Relaxed structures: I-4 Ni3P(100) on Fm-3m InTe(100)

1 cell of Ni3P(100) on 2 of InTe(100), with [001] along [011]; the film is strained by +1.5% and −0.9% in the plane and −0.1% along its normal. The learned potential PET-MAD placed the film on the substrate, for up to three pairs of terminations. DFT then relaxed up to 6 Å on each side of the interface, with the rest of the substrate held and the rest of the film rigid, and the same atoms of each slab alone.

The interface (8 In, 36 Ni, 12 P and 8 Te atoms), relaxed in r2SCAN+rVV10:
64
Lattice="4.3823 0 0 0 8.7645 0 0 0 38.4" pbc="T T F"
Te 4.38 4.377 7.187
Te 4.38 8.76 7.187
In 2.188 2.183 7.472
In 2.188 6.565 7.472
In 0.001 4.377 10.3
In 0.001 8.759 10.3
Te 2.191 2.188 10.484
Te 2.191 6.57 10.484
Te 4.366 0.076 13.421
Te 4.369 4.409 13.48
In 2.181 2.218 13.618
In 2.173 6.734 13.936
Te 2.234 1.929 16.531
In 0.263 4.384 16.458
Te 2.334 6.505 17.081
In 0.05 0.147 17.686
Ni 2.073 3.067 18.881
P 4.233 3.762 18.987
Ni 1.111 7.099 19.236
Ni 3.18 5.647 19.477
Ni 0.017 1.704 19.759
Ni 3.17 8.261 19.98
P 2.194 1.472 20.351
Ni 1.008 4.832 20.472
Ni 3.193 3.415 21.037
P 4.356 6.745 21.023
Ni 0.976 8.754 21.385
Ni 2.21 6.608 21.711
Ni 0.973 2.603 21.941
Ni 3.223 0.974 22.224
P 1.996 4.454 22.511
Ni 4.158 5.154 22.64
Ni 4.176 7.535 23.196
P 1.996 8.215 23.32
Ni 3.222 2.924 23.613
Ni 0.939 1.263 23.908
Ni 2.193 6.063 24.109
Ni 0.965 3.885 24.392
Ni 3.19 0.464 24.85
P 4.354 5.909 24.801
P 2.163 2.37 25.435
Ni 0.999 7.815 25.383
Ni 3.156 4.394 25.843
Ni 0 2.224 26.128
Ni 3.127 7.006 26.341
Ni 1.036 5.371 26.617
P 4.18 0.049 26.92
Ni 1.974 0.732 27.043
Ni 1.962 3.13 27.573
P 4.187 3.849 27.726
Ni 0.995 7.286 28.06
Ni 3.186 5.698 28.328
Ni 4.357 1.675 28.476
Ni 3.147 8.252 28.86
P 2.132 1.524 29.161
Ni 1.038 4.898 29.168
Ni 3.189 3.456 29.722
P 4.359 6.859 30.02
Ni 0.987 0.041 30.215
Ni 0.984 2.655 30.635
Ni 2.181 6.57 30.566
Ni 3.333 1.185 30.813
P 2.012 4.487 31.286
Ni 4.195 5.097 31.255

The strained slab of I-4 Ni3P(100) alone (36 Ni and 12 P atoms), relaxed in r2SCAN+rVV10:
48
Lattice="4.3823 0 0 0 8.7645 0 0 0 25.6" pbc="T T F"
P 4.19 3.812 6.625
Ni 2.007 3.191 6.651
Ni 1.115 7.119 7.092
Ni 4.351 1.738 7.341
Ni 3.165 5.646 7.271
Ni 3.148 8.238 7.706
P 2.155 1.44 7.894
Ni 0.993 4.828 8.175
Ni 3.22 3.398 8.744
P 4.316 6.756 8.755
Ni 0.948 0.025 9.056
Ni 2.167 6.612 9.435
Ni 0.982 2.585 9.559
Ni 3.181 0.991 9.852
P 1.989 4.434 10.197
Ni 4.145 5.158 10.332
Ni 4.162 7.559 10.885
P 1.984 8.242 11
Ni 3.225 2.912 11.296
Ni 0.925 1.288 11.569
Ni 2.187 6.071 11.805
Ni 0.957 3.895 12.073
Ni 3.183 0.474 12.531
P 4.346 5.919 12.482
P 2.155 2.38 13.116
Ni 0.992 7.825 13.065
Ni 3.148 4.404 13.524
Ni 4.375 2.234 13.809
Ni 3.119 7.016 14.022
Ni 1.029 5.381 14.298
P 4.173 0.059 14.601
Ni 1.967 0.742 14.724
Ni 1.954 3.141 15.254
P 4.18 3.859 15.407
Ni 0.987 7.296 15.741
Ni 3.178 5.708 16.01
Ni 4.349 1.686 16.157
Ni 3.139 8.262 16.541
P 2.124 1.534 16.842
Ni 1.031 4.908 16.849
Ni 3.181 3.467 17.403
P 4.352 6.87 17.701
Ni 0.979 0.051 17.896
Ni 2.174 6.58 18.247
Ni 0.977 2.665 18.316
Ni 3.326 1.196 18.494
Ni 4.187 5.107 18.936
P 2.004 4.497 18.967

The interface (8 In, 36 Ni, 12 P and 8 Te atoms), relaxed in r2SCAN+rVV10:
64
Lattice="4.3823 0 0 0 8.7645 0 0 0 38.4" pbc="T T F"
Te 4.38 4.377 7.318
Te 4.38 8.76 7.318
In 2.188 2.183 7.603
In 2.188 6.565 7.603
In 0.001 4.377 10.431
In 0.001 8.759 10.431
Te 2.191 2.188 10.615
Te 2.191 6.57 10.615
Te 4.321 8.734 13.556
Te 4.325 4.445 13.667
In 2.119 6.535 13.69
In 2.154 2.281 14.053
In 4.376 0.022 16.5
Te 2.288 6.458 16.691
Te 2.068 2.075 17.299
In 0.123 4.49 17.642
Ni 2.562 8.464 18.456
Ni 1.321 6.378 19.002
P 0.3 8.373 19.235
Ni 3.389 2.912 19.324
Ni 1.3 1.451 19.774
P 2.504 4.834 19.919
Ni 3.502 6.856 20.315
Ni 0.311 4.673 20.548
Ni 3.426 0.706 20.704
Ni 1.354 7.804 21.102
P 0.115 2.512 21.28
Ni 2.239 3.206 21.479
Ni 2.295 5.593 22.071
P 0.134 6.281 22.192
Ni 1.339 1.005 22.427
Ni 3.454 8.121 22.729
Ni 0.312 4.118 22.948
Ni 3.478 1.947 23.205
P 2.488 3.979 23.641
Ni 1.33 7.327 23.696
Ni 3.518 5.891 24.219
P 0.299 0.446 24.27
Ni 1.293 2.47 24.678
Ni 2.519 0.3 24.963
Ni 1.266 5.086 25.172
Ni 3.544 3.428 25.471
P 2.321 6.914 25.74
Ni 0.109 7.601 25.872
Ni 0.074 1.227 26.414
P 2.311 1.922 26.579
Ni 3.532 5.376 26.844
Ni 1.276 3.764 27.167
Ni 2.492 8.511 27.337
Ni 1.307 6.298 27.637
P 0.292 8.402 28
Ni 3.547 2.974 28.053
Ni 1.29 1.565 28.552
P 2.487 4.812 28.724
Ni 3.564 6.829 28.971
Ni 3.44 0.818 29.498
Ni 0.289 4.645 29.597
Ni 1.395 7.781 29.769
Ni 2.361 3.183 30.218
P 0.129 2.552 30.273
Ni 2.382 5.684 30.752
Ni 1.327 0.965 30.955
P 0.281 6.343 31.033
Ni 3.418 8.015 31.169

The strained slab of I-4 Ni3P(100) alone (36 Ni and 12 P atoms), relaxed in r2SCAN+rVV10:
48
Lattice="4.3823 0 0 0 8.7645 0 0 0 25.6" pbc="T T F"
Ni 2.591 8.529 6.577
Ni 1.422 6.409 6.922
P 0.352 8.433 6.916
Ni 3.394 2.718 7.244
P 2.601 4.735 7.521
Ni 1.313 1.452 7.714
Ni 3.585 6.798 8.007
Ni 0.382 4.63 8.293
Ni 3.481 0.67 8.615
Ni 1.371 7.827 8.897
P 0.127 2.524 9.136
Ni 2.255 3.231 9.304
Ni 2.346 5.605 9.798
P 0.174 6.264 9.924
Ni 1.366 0.995 10.263
Ni 3.47 8.065 10.543
Ni 0.324 4.139 10.728
Ni 3.489 1.954 11.029
P 2.488 3.99 11.431
Ni 1.33 7.291 11.488
Ni 3.518 5.876 12.011
P 0.299 0.431 12.062
Ni 1.293 2.455 12.47
Ni 2.519 0.285 12.755
Ni 1.266 5.071 12.964
Ni 3.544 3.413 13.263
P 2.321 6.899 13.532
Ni 0.109 7.586 13.664
Ni 0.074 1.212 14.206
P 2.311 1.907 14.371
Ni 3.532 5.361 14.636
Ni 1.276 3.749 14.959
Ni 2.492 8.496 15.129
Ni 1.307 6.283 15.429
Ni 3.547 2.959 15.845
P 0.292 8.386 15.791
Ni 1.29 1.55 16.344
P 2.487 4.797 16.515
Ni 3.564 6.814 16.763
Ni 3.44 0.803 17.29
Ni 0.289 4.63 17.389
Ni 1.395 7.766 17.561
Ni 2.361 3.168 18.01
P 0.129 2.537 18.065
Ni 2.382 5.67 18.544
Ni 1.327 0.95 18.747
P 0.281 6.328 18.825
Ni 3.418 8 18.961

The interface (8 In, 36 Ni, 12 P and 8 Te atoms), relaxed in r2SCAN+rVV10:
64
Lattice="4.3823 0 0 0 8.7645 0 0 0 38.4" pbc="T T F"
Te 4.38 4.377 7.27
Te 4.38 8.76 7.27
In 2.188 2.183 7.555
In 2.188 6.565 7.555
In 0.001 4.377 10.383
In 0.001 8.759 10.383
Te 2.191 2.188 10.567
Te 2.191 6.57 10.567
Te 4.357 8.742 13.515
In 2.179 6.546 13.649
Te 4.365 4.415 13.693
In 2.188 2.203 13.823
In 0.067 8.748 16.545
Te 2.15 6.552 16.706
Te 2.159 2.276 16.909
In 4.297 4.349 16.912
Ni 3.209 7.609 18.675
Ni 0.984 5.803 18.834
P 0.087 0.46 19.222
Ni 2.18 1.202 19.243
Ni 2.096 3.661 19.794
P 4.234 4.297 19.844
Ni 1.179 7.691 20.29
Ni 0.036 2.211 20.535
Ni 3.207 6.096 20.517
Ni 3.285 8.752 21.045
P 2.214 2.029 21.336
Ni 1.054 5.303 21.439
Ni 3.268 3.885 21.978
P 0.031 7.2 22.055
Ni 1.031 0.522 22.417
Ni 2.238 7.082 22.718
Ni 0.999 3.088 22.89
Ni 3.258 1.453 23.205
P 2.048 4.912 23.474
Ni 4.212 5.606 23.621
Ni 4.223 7.995 24.187
P 2.055 8.682 24.319
Ni 3.275 3.405 24.587
Ni 0.996 1.743 24.889
Ni 2.25 6.531 25.096
Ni 1.023 4.361 25.381
Ni 3.249 0.94 25.838
P 0.03 6.386 25.789
P 2.22 2.824 26.414
Ni 1.055 8.304 26.357
Ni 3.23 4.865 26.808
Ni 0.051 2.68 27.104
Ni 3.199 7.53 27.283
Ni 1.102 5.822 27.564
P 4.277 0.561 27.924
Ni 2.057 1.222 28.061
Ni 1.992 3.602 28.528
P 4.244 4.287 28.696
Ni 1.089 7.736 28.936
Ni 3.224 6.141 29.195
Ni 0.097 2.205 29.544
Ni 3.307 0.001 29.819
Ni 1.045 5.364 30.109
P 2.332 2.082 30.305
Ni 3.127 4.1 30.59
Ni 1.133 0.406 30.881
P 0.073 7.147 30.924
Ni 2.306 7.039 31.211

The strained slab of I-4 Ni3P(100) alone (36 Ni and 12 P atoms), relaxed in r2SCAN+rVV10:
48
Lattice="4.3823 0 0 0 8.7645 0 0 0 25.6" pbc="T T F"
Ni 3.203 7.548 6.618
P 0.008 0.489 6.773
Ni 1.04 5.887 6.837
Ni 2.113 1.137 7.04
P 4.247 4.286 7.515
Ni 2.101 3.663 7.582
Ni 1.142 7.82 8.034
Ni 0.025 2.2 8.193
Ni 3.183 6.031 8.304
Ni 3.313 0.02 8.816
P 2.222 2.027 9.068
Ni 1.034 5.28 9.239
Ni 3.291 3.869 9.733
P 0.035 7.203 9.801
Ni 1.041 0.536 10.166
Ni 2.239 7.098 10.46
Ni 1.012 3.074 10.632
Ni 3.261 1.458 10.963
P 2.052 4.907 11.227
Ni 4.197 5.61 11.384
Ni 4.231 8.002 11.936
P 2.063 8.689 12.068
Ni 3.283 3.411 12.336
Ni 1.004 1.75 12.638
Ni 2.258 6.538 12.846
Ni 1.031 4.368 13.13
P 0.038 6.392 13.538
Ni 3.257 0.947 13.588
Ni 1.063 8.31 14.106
P 2.228 2.83 14.164
Ni 3.238 4.872 14.557
Ni 0.059 2.686 14.853
Ni 3.207 7.536 15.033
Ni 1.11 5.829 15.313
P 4.285 0.568 15.674
Ni 2.064 1.228 15.81
Ni 2 3.608 16.277
P 4.252 4.293 16.445
Ni 1.097 7.743 16.686
Ni 3.232 6.147 16.945
Ni 0.105 2.212 17.294
Ni 3.314 0.008 17.568
Ni 1.053 5.37 17.859
P 2.339 2.088 18.054
Ni 3.135 4.106 18.34
Ni 1.141 0.413 18.63
P 0.081 7.154 18.674
Ni 2.314 7.045 18.961
